Relaxed crystal structures

Ag2Cr3TaS8 (R-3m), relaxed in r2SCAN:
{"group": "R-3m", "cell": {"a": 7.308, "c": 17.527}, "sites": [["Ag", "6c", 0, 0, 0.3724], ["Cr", "9d", 0.5, 0, 0.5], ["Ta", "3a", 0, 0, 0], ["S", "6c", 0, 0, 0.2337], ["S", "18h", 0.151, 0.849, 0.088]]}

Gd3AsS2 (P-3m1), relaxed in r2SCAN:
{"group": "P-3m1", "cell": {"a": 4.035, "c": 9.808}, "sites": [["Gd", "1a", 0, 0, 0], ["Gd", "2d", "1/3", "2/3", 0.3287], ["As", "1b", 0, 0, 0.5], ["S", "2d", "1/3", "2/3", 0.8383]]}

GdLu3S6 (P21/m), relaxed in r2SCAN:
{"group": "P2_1/m", "cell": {"a": 10.881, "b": 3.884, "c": 11.114, "beta": 109.04}, "sites": [["Gd", "2e", 0.0472, 0.25, 0.1941], ["Lu", "2e", 0.161, 0.25, 0.5859], ["Lu", "2e", 0.4383, 0.25, 0.333], ["Lu", "2e", 0.6815, 0.25, 0.0014], ["S", "2e", 0.1153, 0.25, 0.9635], ["S", "2e", 0.3948, 0.25, 0.5602], ["S", "2e", 0.4769, 0.25, 0.1126], ["S", "2e", 0.7379, 0.25, 0.7728], ["S", "2e", 0.8038, 0.25, 0.2507], ["S", "2e", 0.9188, 0.25, 0.5945]]}

CoMn2Ti2S8 (C2/m), relaxed in r2SCAN:
{"group": "C2/m", "cell": {"a": 11.128, "b": 6.912, "c": 8.027, "beta": 132.24}, "sites": [["Co", "2a", 0, 0, 0], ["Mn", "4h", 0, 0.2607, 0.5], ["Ti", "4i", 0.2623, 0, 0.0162], ["S", "4i", 0.0261, 0, 0.3254], ["S", "4i", 0.4578, 0, 0.6681], ["S", "8j", 0.2067, 0.2447, 0.17]]}

Mn2RhTi2S8 (C2/m), relaxed in r2SCAN:
{"group": "C2/m", "cell": {"a": 11.217, "b": 6.915, "c": 7.946, "beta": 129.91}, "sites": [["Rh", "2a", 0, 0, 0], ["Mn", "4h", 0, 0.2726, 0.5], ["Ti", "4i", 0.2721, 0, 0.0267], ["S", "4i", 0.0104, 0, 0.3149], ["S", "4i", 0.4627, 0, 0.6846], ["S", "8j", 0.2037, 0.2391, 0.1694]]}
